Relaxed structures: Fm-3m NbC(100) on Fm-3m MgO(100)

4 cells of NbC(100) on 5 of MgO(100), with [01-1] along [01-3]; the film is strained by +4.5% and +4.5% in the plane and −1.6% along its normal. The learned potential PET-MAD placed the film on the substrate, for up to three pairs of terminations. DFT then relaxed up to 6 Å on each side of the interface, with the rest of the substrate held and the rest of the film rigid, and the same atoms of each slab alone.

The interface (24 C, 45 Mg, 24 Nb and 45 O atoms), relaxed in r2SCAN+rVV10:
138
Lattice="2.9591 5.9181 0 -5.9181 2.9591 0 0 0 44.8" pbc="T T F"
O -1.482 1.479 7.119
Mg -2.962 2.959 7.135
Mg -0.003 2.959 7.135
O -4.441 4.438 7.119
O -1.482 4.438 7.119
O 1.477 4.438 7.119
Mg -2.962 5.918 7.135
Mg -0.003 5.918 7.135
Mg 2.956 5.918 7.135
O -1.482 7.397 7.119
Mg -1.482 1.479 9.223
O -2.962 2.958 9.242
O -0.003 2.959 9.242
Mg -4.441 4.439 9.223
Mg -1.482 4.439 9.223
Mg 1.477 4.439 9.223
O -2.962 5.918 9.242
O -0.003 5.918 9.242
O 2.956 5.918 9.242
Mg -1.482 7.397 9.223
O -1.481 1.479 11.335
Mg -2.961 2.959 11.318
Mg -0.002 2.959 11.318
O -4.44 4.438 11.335
O -1.481 4.438 11.335
O 1.478 4.438 11.335
Mg -2.961 5.918 11.318
Mg -0.002 5.918 11.318
Mg 2.957 5.918 11.318
O -1.481 7.397 11.335
O 0 0 13.418
Mg -1.48 1.48 13.418
O -2.959 2.959 13.418
O 0 2.959 13.418
Mg -4.439 4.439 13.418
Mg -1.48 4.439 13.418
Mg 1.48 4.439 13.418
O -2.959 5.918 13.418
O 0 5.918 13.418
Mg -1.48 7.398 13.418
Mg 0 0 15.51
O -1.48 1.48 15.51
Mg -2.959 2.959 15.51
Mg 0 2.959 15.51
O -4.439 4.439 15.51
O -1.48 4.439 15.51
O 1.48 4.439 15.51
Mg -2.959 5.918 15.51
Mg 0 5.918 15.51
O -1.48 7.398 15.51
O 0 0 17.603
Mg -1.48 1.48 17.603
O -2.959 2.959 17.603
O 0 2.959 17.603
Mg -4.439 4.439 17.603
Mg -1.48 4.439 17.603
Mg 1.48 4.439 17.603
O -2.959 5.918 17.603
O 0 5.918 17.603
Mg -1.48 7.398 17.603
Mg -0.007 0.003 19.706
O -1.488 1.481 19.702
Mg -2.959 2.965 19.702
Mg -0.003 2.953 19.703
O -4.44 4.44 19.705
O -1.474 4.438 19.695
O 1.478 4.431 19.706
Mg -2.955 5.916 19.703
Mg 0.002 5.918 19.704
O -1.477 7.403 19.707
O -0.027 0.015 21.784
Mg -1.5 1.497 21.817
O -2.937 2.982 21.819
O -0.027 2.955 21.825
Mg -4.441 4.443 21.815
Mg -1.466 4.427 21.788
Mg 1.468 4.413 21.805
O -2.932 5.895 21.796
O -0.004 5.906 21.815
Mg -1.467 7.414 21.798
Mg 2.918 5.892 23.828
O -1.49 7.433 23.821
O -4.446 4.439 23.874
O 1.501 4.391 23.854
Mg 0.016 5.92 23.917
Mg -2.908 5.95 23.869
O -1.547 1.48 24.012
Mg 0.024 2.907 24.029
Mg -3.016 2.998 24.009
O -1.411 4.461 24.171
C -0.113 2.311 26.623
C -3.121 3.679 26.62
C 1.403 5.282 26.649
C -1.706 6.696 26.639
Nb -2.143 1.456 26.743
Nb -1.127 4.55 26.654
Nb -4.001 6.112 26.809
Nb -5.162 2.92 26.854
C -2.34 1.526 28.827
C -5.265 2.996 28.847
C -0.909 4.505 28.82
C -3.879 5.997 28.843
Nb -0.221 2.415 28.866
Nb -3 3.793 28.865
Nb 1.174 5.205 28.875
Nb -1.551 6.609 28.872
Nb -2.321 1.525 31.026
Nb -5.28 3.003 31.042
Nb -0.948 4.514 31.042
Nb -3.895 5.998 31.031
C -0.144 2.27 31.061
C -3.12 3.756 31.063
C 1.345 5.25 31.06
C -1.643 6.724 31.064
C -2.371 1.541 33.259
Nb -0.152 2.281 33.259
C -5.33 3.021 33.259
Nb -3.111 3.76 33.259
C -0.892 4.5 33.259
Nb 1.328 5.24 33.259
C -3.851 5.98 33.259
Nb -1.631 6.719 33.259
Nb -2.37 1.543 35.43
Nb -5.329 3.022 35.43
Nb -0.891 4.502 35.43
Nb -3.85 5.981 35.43
C -0.151 2.281 35.492
C -3.11 3.76 35.492
C 1.328 5.24 35.492
C -1.631 6.72 35.492
Nb -0.151 2.283 37.519
Nb -3.11 3.762 37.519
Nb 1.328 5.242 37.519
Nb -1.631 6.721 37.519
C -2.369 1.538 37.7
C -5.328 3.018 37.7
C -0.89 4.498 37.7
C -3.849 5.977 37.7

The strained slab of Fm-3m NbC(100) alone (24 C and 24 Nb atoms), relaxed in r2SCAN+rVV10:
48
Lattice="2.9591 5.9181 0 -5.9181 2.9591 0 0 0 25.6" pbc="T T F"
C -0.173 2.277 7.277
C -3.132 3.757 7.277
C 1.307 5.237 7.277
C -1.652 6.716 7.277
Nb -2.392 1.54 7.427
Nb -5.351 3.019 7.427
Nb -0.913 4.499 7.427
Nb -3.872 5.978 7.427
C -2.392 1.539 9.462
Nb -0.173 2.279 9.523
C -5.351 3.019 9.462
Nb -3.132 3.758 9.523
C -0.912 4.498 9.462
Nb 1.307 5.238 9.523
C -3.871 5.978 9.462
Nb -1.652 6.717 9.523
Nb -2.391 1.539 11.681
C -0.172 2.278 11.714
Nb -5.35 3.019 11.681
C -3.131 3.757 11.714
Nb -0.911 4.498 11.681
C 1.308 5.237 11.714
Nb -3.87 5.978 11.681
C -1.651 6.717 11.714
C -2.392 1.539 13.899
Nb -0.173 2.279 13.899
C -5.351 3.018 13.899
Nb -3.132 3.758 13.899
C -0.912 4.498 13.899
Nb 1.307 5.238 13.899
C -3.871 5.978 13.899
Nb -1.652 6.717 13.899
Nb -2.391 1.54 16.07
C -0.172 2.279 16.132
Nb -5.35 3.02 16.07
C -3.131 3.758 16.132
Nb -0.911 4.5 16.07
C 1.308 5.238 16.132
Nb -3.871 5.979 16.07
C -1.651 6.717 16.132
Nb -0.172 2.281 18.159
Nb -3.131 3.76 18.159
Nb 1.308 5.24 18.159
Nb -1.651 6.719 18.159
C -2.39 1.536 18.34
C -5.349 3.016 18.34
C -0.91 4.495 18.34
C -3.869 5.975 18.34
